Relaxed crystal structures

SrSiO3 (P-1), relaxed in r2SCAN:
{"group": "P-1", "cell": {"a": 6.944, "b": 6.957, "c": 9.705, "alpha": 69.54, "beta": 83.24, "gamma": 75.49}, "sites": [["Sr", "2i", 0.0789, 0.4124, 0.3373], ["Sr", "2i", 0.2402, 0.251, 0.9976], ["Sr", "2i", 0.4127, 0.7704, 0.349], ["Si", "2i", 0.0445, 0.0179, 0.7044], ["Si", "2i", 0.2691, 0.7698, 0.9786], ["Si", "2i", 0.3849, 0.6636, 0.7071], ["O", "2i", 0.0318, 0.7413, 0.3943], ["O", "2i", 0.1335, 0.6034, 0.0554], ["O", "2i", 0.1363, 0.1009, 0.2611], ["O", "2i", 0.1373, 0.9937, 0.862], ["O", "2i", 0.2342, 0.8939, 0.622], ["O", "2i", 0.2731, 0.4756, 0.7377], ["O", "2i", 0.3822, 0.8371, 0.0824], ["O", "2i", 0.4254, 0.3718, 0.4004], ["O", "2i", 0.4403, 0.6866, 0.8612]]}

Sr6BeSi6O18 (P1), relaxed in r2SCAN:
{"group": "P1", "cell": {"a": 7.117, "b": 7.059, "c": 9.755, "alpha": 66.99, "beta": 81.29, "gamma": 80.36}, "sites": [["Sr", "1a", 0.0789, 0.4124, 0.3373], ["Sr", "1a", 1.0148, 0.5813, 0.6803], ["Sr", "1a", 0.2937, 0.2413, 1.0004], ["Sr", "1a", 0.8037, 0.721, 0.0034], ["Sr", "1a", 0.4466, 0.7447, 0.337], ["Sr", "1a", 0.6721, 0.2014, 0.6802], ["Si", "1a", 0.1118, 0.0474, 0.6942], ["Si", "1a", 1.0076, 0.9646, 0.3065], ["Si", "1a", 0.3083, 0.7763, 0.9687], ["Si", "1a", 0.7894, 0.1906, 0.0402], ["Si", "1a", 0.4981, 0.6388, 0.7041], ["Si", "1a", 0.6547, 0.271, 0.315], ["O", "1a", 0.0803, 0.7258, 0.3985], ["O", "1a", 1.005, 0.2807, 0.6171], ["O", "1a", 0.1699, 0.5975, 0.0505], ["O", "1a", 0.9224, 0.373, 0.9671], ["O", "1a", 0.187, 0.0951, 0.2696], ["O", "1a", 0.9416, 0.8941, 0.7453], ["O", "1a", 0.1952, 1.0035, 0.8632], ["O", "1a", 0.9143, -0.0207, 0.1559], ["O", "1a", 0.4715, 0.8395, 0.546], ["O", "1a", 0.8286, 0.084, 0.3885], ["O", "1a", 0.3485, 0.4746, 0.7352], ["O", "1a", 0.7288, 0.4885, 0.2861], ["O", "1a", 0.4188, 0.8228, 0.0819], ["O", "1a", 0.6819, 0.1151, 0.9427], ["O", "1a", 0.4603, 0.2479, 0.4309], ["O", "1a", 0.7044, 0.5308, 0.6762], ["O", "1a", 0.4804, 0.7146, 0.8487], ["O", "1a", 0.6135, 0.2509, 0.1603], ["Be", "1a", 0.3636, 0.0452, 0.5321]]}
